Relaxed structures: amorphous B68Na17P15 oxide

A learned potential made each cell by melting and quenching, and DFT then relaxed it at 0 K.

A cell of the glass, with its volume free (B27Na7O59P6), relaxed in r2SCAN+rVV10:
99
Lattice="10.3641 0 0 0 10.3641 0 0 0 10.3641" pbc="T T T"
O 7.361 6.324 0.014
O 6.63 1.753 0.102
O 9.1 9.735 0.61
B 3.864 6.856 0.97
Na 0.663 7.066 0.955
O 3.092 10.109 1.101
Na 1.292 1.673 1.17
O 9.18 5.285 1.297
B 7.824 6.009 1.401
O 5.008 7.431 1.466
O 2.776 6.646 1.749
O 6.883 5.027 1.827
O 4.356 1.592 1.876
Na 7.933 2.361 1.994
B 3.741 0.386 2.105
O 0.957 4.412 2.092
O 8.04 7.213 2.113
P 9.503 9.871 2.105
O 5.007 3.821 2.253
O 9.779 0.936 2.449
O 0.327 8.93 2.417
P 9.913 4.859 2.601
B 4.171 2.737 2.744
O 2.745 3.089 2.67
B 6.034 4.541 2.769
B 7.465 8.252 2.75
B 2.173 4.296 2.866
B 5.135 7.561 2.854
O 8.224 9.421 2.895
B 2.876 6.708 3.236
O 10.209 6.229 3.278
O 6.237 8.242 3.316
O 9.241 3.806 3.39
O 3.774 10.231 3.38
O 6.891 1.592 3.75
O 2.584 5.269 3.705
O 4.239 7.01 3.682
O 2.006 7.667 3.778
B 1.007 8.662 3.77
O 6.284 4.776 4.089
O 4.493 2.421 4.187
O 1.586 9.881 4.353
B 2.958 9.965 4.429
B 9.953 6.872 4.494
Na 9.19 1.729 4.574
P 5.831 1.863 4.741
O 10.276 8.156 4.671
B 6.086 4.333 5.341
O 9.422 6.053 5.452
O 5.576 0.693 5.7
O 6.295 3.012 5.73
O 3.558 9.744 5.676
Na 3.12 4.528 6.001
Na 1.744 8.374 6.213
B 4.832 9.969 6.171
O 5.585 5.114 6.324
B 10.198 5.558 6.442
O 6.537 7.305 6.509
O 9.214 1.053 6.662
O 1.073 6.024 6.715
O 7.762 9.375 6.767
B 5.836 6.283 6.998
O 5.361 9.217 7.15
O 9.663 4.495 7.167
B 6.632 8.554 7.233
O 3.144 2.62 7.418
P 8.555 0.08 7.543
O 3.095 6.085 7.817
B 1.675 6.335 8.043
O 8.324 6.156 8.129
B 8.837 4.87 8.155
O 5.375 6.249 8.319
O 1.42 7.722 8.319
O 7.473 0.779 8.501
O 9.54 9.797 8.536
B 4.074 6.297 8.73
O 7.037 8.224 8.726
P 3.227 2.481 8.881
O 8.492 3.989 9.134
O 1.042 5.5 9.111
B 1.788 8.699 9.209
O 3.04 9.205 9.239
P 7.969 7.172 9.268
O 4.715 2.586 9.444
B 1.32 4.247 9.48
O 2.629 1.241 9.564
B 9.404 3.097 9.644
O 2.621 3.763 9.585
B 7.685 1.441 9.669
O 0.368 3.305 9.833
O 9.305 7.724 9.756
B 9.803 9.151 9.811
O 4.842 0.233 9.931
B 5.335 1.455 10.023
O 8.922 1.905 10.083
O 3.804 6.365 10.06
O 0.831 9.163 10.077
B 3.433 10.302 10.06
Na 5.696 4.573 10.254

A cell of the glass, with its volume free (B27Na7O59P6), relaxed in r2SCAN+rVV10:
99
Lattice="10.605 0 0 0 10.605 0 0 0 10.605" pbc="T T T"
B 10.232 5.443 0.085
O 9.678 6.701 0.064
B 9.305 3.11 0.301
Na 5.913 4.054 0.346
O 5.359 8.503 0.392
O 8.088 2.502 0.545
O 9.42 4.45 0.58
B 5.515 9.881 0.568
O 7.619 7.644 0.749
O 3.244 0.598 0.825
B 1.839 0.876 0.983
O 9.955 9.27 0.962
B 8.829 7.135 1.057
Na 2.411 4.325 1.24
O 5.781 6.187 1.192
B 6.319 7.483 1.32
O 1.638 2.185 1.58
B 7.469 1.944 1.67
O 5.256 10.469 1.74
B 4.179 0.747 1.795
O 6.244 2.478 1.937
O 1.357 10.441 2.016
B 4.758 5.777 2.073
O 0.874 5.878 2.066
O 4.392 4.536 2.245
P 0.095 9.61 2.197
O 7.981 0.916 2.372
O 9.197 6.989 2.401
O 10.109 1.9 2.529
B 0.774 2.314 2.619
O 6.18 8.067 2.623
O 4.202 1.669 2.799
P 0.082 6.783 2.915
O 4.168 6.814 2.852
O 0.646 8.278 2.907
B 5.383 2.334 3.034
B 9.177 1.012 3.171
B 5.001 7.803 3.269
O 9.797 10.234 3.298
O 1.278 3.027 3.709
Na 8.029 8.695 3.849
O 5.761 2.803 4.242
O 10.58 6.363 4.361
O 8.857 1.513 4.51
Na 4.117 4.663 4.528
O 4.735 8.439 4.471
O 8.243 6.231 4.942
O 5.901 6.532 5.229
P 1.305 3.058 5.252
B 9.57 6.62 5.436
B 5.319 7.777 5.491
O 7.578 10.138 5.475
B 5.64 2.32 5.586
P 8.077 0.916 5.695
O 1.184 1.562 5.682
O 10.567 3.741 5.682
B 7.14 6.046 5.672
O 4.582 1.362 5.754
O 2.481 3.773 5.76
O 9.574 8.045 5.751
O 6.957 1.909 6.131
O 5.237 3.534 6.441
O 9.986 5.883 6.608
B 1.527 0.682 6.698
B 10.532 4.679 6.715
O 5.329 8.288 6.75
O 7.108 5.145 6.762
B 8.782 8.467 6.769
B 4.122 0.882 6.906
O 9.031 1.052 6.923
O 7.607 7.745 7.017
O 2.82 0.465 7.118
O 0.594 10.56 7.346
P 5.969 4.371 7.477
B 6.39 8.01 7.577
B 9.788 0.06 7.717
O 9.118 9.385 7.716
O 4.866 5.497 7.839
O 0.47 4.304 7.926
O 4.97 0.796 8.027
O 2.409 5.629 8.298
Na 7.448 1.696 8.681
O 6.473 3.718 8.7
B 1.21 5.051 8.769
O 6.216 7.937 8.907
P 3.798 5.636 9.015
O 4.241 9.333 9.044
Na 1.975 9.569 8.966
B 4.986 10.476 9.01
O 9.681 0.545 9.112
O 4 7.058 9.551
B 4.957 8.163 9.562
B 10.585 1.195 9.906
Na 8.529 9.138 9.858
O 3.88 4.549 10
O 5.894 0.051 10.065
O 0.85 5.254 10.06
O 1.15 0.631 10.321
O 10.316 2.497 10.265

A cell of the glass, with its volume free (B27Na7O59P6), relaxed in r2SCAN+rVV10:
99
Lattice="10.3789 0 0 0 10.3789 0 0 0 10.3789" pbc="T T T"
B 0.401 7.456 0.067
B 6.733 8.713 0.206
O 5.594 9.322 0.179
B 9.878 0.684 0.311
O 5.277 5.973 0.345
O 1.417 3.037 0.536
O 8.593 0.488 0.623
B 5.745 1.926 0.72
O 3.348 7.335 0.67
Na 3.513 9.636 0.686
O 0.618 0.059 0.817
O 4.428 2.376 1.103
B 4.578 6.879 1.111
O 7.532 8.236 1.208
O 0.205 7.194 1.37
O 6.579 1.436 1.643
O 1.265 5.105 1.767
B 7.899 0.856 1.912
B 1.412 3.688 1.973
B 0.26 5.97 2.024
B 1.023 0.07 2.148
B 3.921 2.795 2.316
O 5.029 7.244 2.344
B 7.946 8.74 2.404
O 2.708 3.305 2.519
O 2.124 9.71 2.497
O 8.69 1.941 2.575
B 10.029 1.999 2.801
O 0.308 3.194 2.778
O 7.85 10.052 2.763
O 9.609 5.712 2.898
O 0.411 0.866 3.033
O 8.508 7.849 3.28
O 4.824 2.669 3.417
O 3.266 6.032 3.358
B 8.543 6.473 3.35
B 4.438 6.723 3.466
B 2.911 9.806 3.649
Na 7.217 3.402 3.663
O 3.571 0.654 3.762
O 7.546 5.784 4.01
O 3.118 8.753 4.421
P 4.645 1.535 4.498
B 2.797 5.472 4.514
O 5.013 6.758 4.677
O 5.906 0.908 4.886
Na 10.265 4.295 4.945
O 3.458 4.398 5.026
O 1.649 5.946 5.118
Na 7.835 9.834 5.122
B 7.59 6.215 5.418
B 5.65 7.645 5.494
O 10.209 9.929 5.47
O 3.894 2.198 5.69
O 8.329 3.245 5.728
B 3.023 3.294 5.677
O 9.068 6.267 5.651
O 6.983 7.52 5.694
B 3.463 8.68 5.848
B 1.685 6.879 6.148
O 4.913 8.618 6.108
O 1.817 3.223 6.261
O 6.939 5.227 6.336
O 2.997 9.98 6.427
O 2.799 7.566 6.462
B 9.631 6.881 6.694
P 10.095 0.152 6.814
O 0.149 1.669 6.874
P 7.692 3.97 6.858
O 0.567 7.037 6.919
B 1.316 2.367 7.302
O 8.774 10.36 7.488
O 8.748 7.419 7.624
O 6.709 3.091 7.687
O 0.863 9.869 7.809
P 2.375 10.289 7.789
O 2.353 1.467 7.88
O 8.752 4.466 7.915
Na 5.32 9.271 8.27
O 1.051 3.33 8.451
Na 7.863 1.318 8.886
O 3.129 9.722 8.927
B 6.315 3.395 9.129
O 5.123 4.234 9.055
P 8.558 7.467 9.121
O 7.296 8.327 9.279
Na 3.418 2.766 9.415
B 8.502 4.625 9.363
O 3.301 5.601 9.423
O 10.085 1.697 9.711
O 5.936 2.075 9.737
B 4.626 5.279 9.719
O 8.398 6.089 9.717
O 1.435 7.028 9.692
P 0.379 3.107 9.794
O 9.763 8.17 9.778
O 7.418 3.906 9.854
O 9.757 4.201 10.096
B 2.681 6.639 10.062

A cell of the glass, with its volume free (B28Na6O60P6), relaxed in r2SCAN+rVV10:
100
Lattice="10.6059 0 0 0 10.6059 0 0 0 10.6059" pbc="T T T"
B 5.944 2.888 0.203
O 4.74 3.535 0.221
P 7.201 7.922 0.308
O 0.474 0.615 0.42
O 2.498 2.084 0.554
O 1.191 8.977 0.665
B 1.846 3.438 0.833
B 8.245 2.684 0.943
O 6.982 3.402 0.918
Na 1.484 6.546 1.026
B 4.143 4.398 1.092
O 2.796 4.453 1.14
B 0.51 10.019 1.173
O 9.747 6.11 1.309
O 8.014 1.341 1.589
O 7.353 7.971 1.762
O 9.088 3.467 1.937
O 4.898 5.24 1.906
O 5.659 1.219 2.022
O 1.046 3.222 2.074
Na 7.513 5.506 2.137
O 10.436 10.03 2.336
B 6.963 1.292 2.463
P 10.315 3.104 2.744
B 4.478 6.173 2.819
O 3.22 6.696 2.865
B 4.7 1.14 2.992
B 9.796 0.337 3.129
O 10.216 1.671 3.279
O 1.154 5.762 3.262
O 4.142 2.351 3.418
O 4.322 10.54 3.454
O 5.416 6.554 3.745
O 7.07 1.382 3.842
B 2.198 6.502 3.781
O 10.262 4.048 3.982
O 8.868 10.487 3.991
B 0.23 5.319 4.172
B 3.979 9.754 4.523
B 7.906 0.644 4.658
P 3.499 2.705 4.803
B 5.322 7.454 4.774
O 4.697 8.631 4.758
O 3.165 4.133 4.929
O 0.26 8.473 4.927
O 2.258 1.778 4.953
O 2.153 7.001 5.034
B 1.951 0.431 5.223
O 10.543 6.032 5.264
O 2.921 10.068 5.32
O 0.658 0.173 5.399
B 0.748 7.279 5.546
B 10.512 9.597 5.606
O 4.537 2.222 5.843
O 7.742 0.6 5.983
O 5.859 6.949 5.969
O 7.351 8.894 6.003
Na 3.744 5.72 6.546
O 9.569 9.694 6.571
B 8.168 10.007 6.692
P 6.95 7.688 6.852
O 0.697 7.449 6.99
B 5.016 2.676 7.08
O 5.733 3.83 7.128
O 8.051 6.772 7.214
Na 9.848 5.462 7.362
O 2.846 7.362 7.913
B 1.581 7.925 7.89
B 6.666 4.189 8.127
O 6.154 8.22 8.092
O 7.859 9.959 8.125
O 4.654 1.966 8.163
O 7.782 3.472 8.286
Na 9.613 8.315 8.357
O 10.141 3.49 8.511
O 5.568 10.484 8.634
B 6.608 9.518 8.705
O 1.236 8.863 8.825
O 6.397 5.26 8.922
B 5.445 1.165 8.978
O 1.209 1.846 9.025
O 4.267 6.179 9.23
B 3.432 7.269 9.155
B 0.551 3.106 9.303
B 8.862 3.605 9.275
B 5.596 6.135 9.525
O 0.085 6.472 9.554
O 8.741 4.935 9.924
Na 8.287 0.488 10.042
O 6.113 1.751 10.031
B 2.015 9.05 10.034
O 2.606 10.487 9.957
O 8.482 7.388 10.139
O 3.074 8.067 10.184
O 6.903 9.247 10.194
P 1.761 1.097 10.262
O 8.878 2.566 10.29
O 0.991 3.816 10.36
P 9.539 6.135 10.444
O 6.05 6.921 10.564

A cell of the glass, with its volume free (B27Na7O59P6), relaxed in r2SCAN+rVV10:
99
Lattice="10.951 0 0 0 10.951 0 0 0 10.951" pbc="T T T"
P 3.818 5.455 0.058
O 7.282 2.727 0.356
Na 7.001 5.062 0.37
O 8.544 0.544 0.45
O 9.804 2.672 0.547
O 0.601 6.357 0.56
O 9.615 5.032 0.652
O 4.777 4.577 0.788
B 10.221 6.303 0.799
B 9.649 10.665 0.794
O 3.003 6.442 0.897
O 9.457 7.368 1.12
B 9.699 3.876 1.297
B 1.647 6.383 1.509
B 8.239 7.383 1.847
O 7.481 6.322 2.069
O 9.964 10.568 2.105
O 1.517 7.631 2.35
O 1.63 5.187 2.384
O 7.906 8.642 2.363
O 9.601 3.698 2.652
Na 5.541 7.16 2.888
B 9.991 2.439 3.114
B 9.212 0.069 3.17
O 0.377 2.269 3.251
O 9.097 1.454 3.368
B 2.018 5.181 3.66
P 2.16 7.795 3.722
O 3.606 8.197 3.716
B 8.132 8.856 3.736
O 4.491 3.014 3.828
O 2.548 1.727 3.934
Na 8.229 5.266 3.92
B 3.142 2.966 4.008
O 8.536 10.24 4.018
Na 3.384 10.499 3.989
B 1.167 1.69 4.179
O 6.869 3.51 4.27
O 2.385 4.05 4.339
O 8.98 7.807 4.306
O 5.177 5.43 4.352
O 2.066 6.362 4.422
O 6.787 8.664 4.541
O 1.316 8.795 4.528
P 5.501 3.987 4.592
O 5.419 10.807 4.683
Na 7.378 1.422 4.97
O 0.733 1.091 5.3
P 6.061 9.691 5.402
B 9.151 7.443 5.583
Na 3.957 6.712 5.774
O 9.358 6.096 5.856
B 1.455 9.15 5.998
O 5.085 3.635 6.106
O 2.254 10.39 6.132
B 1.697 0.669 6.226
O 5.1 8.823 6.301
O 7.038 10.331 6.47
O 0.17 9.408 6.558
O 2.132 8.043 6.652
O 9.056 8.257 6.701
O 8.395 1.823 6.923
O 6.911 4.843 7.012
O 2.117 1.613 7.129
B 5.633 4.329 7.179
B 9.766 5.766 7.155
B 10.05 9.029 7.251
O 0.138 5.834 7.395
B 5.503 8.291 7.56
O 5.04 7.073 7.803
B 6.934 10.156 7.846
B 1.296 5.566 8.037
B 2.242 7.85 7.996
B 7.515 5.434 8.1
P 7.693 1.717 8.206
O 1.7 4.261 8.179
O 4.833 4.761 8.203
O 8.887 5.504 8.157
B 2.792 1.457 8.306
O 6.32 9.049 8.353
O 6.455 2.494 8.489
O 2.098 6.576 8.479
O 7.382 0.193 8.65
O 9.843 9.382 8.582
O 3.156 0.223 8.791
B 5.304 6.019 8.817
O 2.552 8.857 8.869
B 2.215 10.176 8.885
O 3.122 2.549 9.077
B 2.589 3.822 9.102
O 6.75 5.918 9.118
O 0.922 10.574 9.082
O 8.795 2.016 9.378
B 10.682 10.004 9.456
O 4.56 6.362 10.006
O 2.789 4.552 10.252
Na 5.169 2.682 10.353
O 10.367 10.089 10.781
P 8.511 2.012 10.92

A cell of the glass, with its volume free (B27Na7O59P6), relaxed in r2SCAN+rVV10:
99
Lattice="10.6692 0 0 0 10.6692 0 0 0 10.6692" pbc="T T T"
B 8.26 6.839 0.166
O 4.07 2.862 0.261
O 8.065 5.405 0.333
O 6.373 2.496 0.39
P 0.302 7.107 0.416
Na 0.401 2.461 0.606
O 8.759 3.13 0.583
O 2.992 5.765 0.559
B 5.369 3.314 0.681
O 7.201 7.647 0.726
O 9.531 7.283 0.846
B 8.819 4.449 0.947
O 1.773 0.987 1.326
O 5.383 4.537 1.269
B 4.513 9.025 1.31
O 4.035 10.471 1.3
O 1.133 6.786 1.642
O 1.345 4.373 1.712
B 2.195 5.567 1.723
O 3.547 8.177 1.905
O 9.7 4.763 1.964
P 2.828 0.32 2.078
O 5.747 8.986 2.143
P 6.771 7.837 2.222
B 6.137 5.151 2.252
B 0.219 4.299 2.476
O 5.954 6.502 2.474
O 6.939 4.359 2.993
O 2.9 5.592 2.956
B 2.807 8.547 2.966
O 2.273 9.845 2.994
O 3.576 1.308 3.105
O 7.875 8.085 3.149
O 0.18 3.747 3.721
Na 9.796 7.115 3.72
B 3.227 6.476 3.908
O 2.586 7.718 4.013
B 7.677 4.425 4.157
O 1.622 1.993 4.412
P 3.144 1.671 4.564
O 8.333 5.519 4.574
B 0.923 3.184 4.704
O 4.233 6.143 4.794
O 7.711 3.232 4.867
O 3.982 2.719 5.131
O 3.203 0.312 5.326
O 5.567 8.155 5.609
O 10.44 5.716 5.687
B 9.019 5.6 5.888
O 0.942 3.589 5.983
P 4.887 6.922 6.036
B 8.211 3.283 6.133
O 1.336 9.895 6.214
O 2.076 5.639 6.297
B 2.397 0.028 6.441
B 0.738 5.015 6.431
O 10.125 8.548 6.363
Na 4.066 4.217 6.649
O 8.501 6.78 6.599
O 8.647 4.425 6.709
O 5.594 5.848 6.807
Na 6.235 9.857 6.763
O 8.293 2.116 6.87
O 3.599 7.359 6.931
B 8.958 7.997 6.867
B 0.384 9.305 7.004
B 2.463 6.623 7.137
O 2.647 0.692 7.6
O 8.186 8.792 7.723
Na 0.696 2.395 7.88
O 0.43 4.903 7.907
B 3.946 1.079 8.048
O 4.998 0.353 8.149
B 8.432 2.094 8.226
Na 7.226 5.242 8.338
O 1.749 6.86 8.308
O 3.964 2.482 8.425
O 0.425 9.483 8.351
O 9.438 1.22 8.707
B 0.842 5.898 8.699
B 7.566 8.046 8.724
O 6.24 8.247 8.896
O 7.678 2.804 9.089
O 3.703 4.674 9.262
O 8.339 7.163 9.419
P 3.3 3.209 9.628
B 0.111 9.359 9.645
O 1.857 2.93 9.706
O 4.874 6.546 9.844
B 9.106 0.524 9.87
B 5.307 7.843 9.852
O 0.355 5.977 10.018
B 3.844 5.739 10.227
Na 5.758 0.264 10.319
O 9.862 10.128 10.283
O 0.799 8.42 10.432
B 7.721 2.401 10.532
O 8.066 0.952 10.611
O 4.793 8.824 10.6
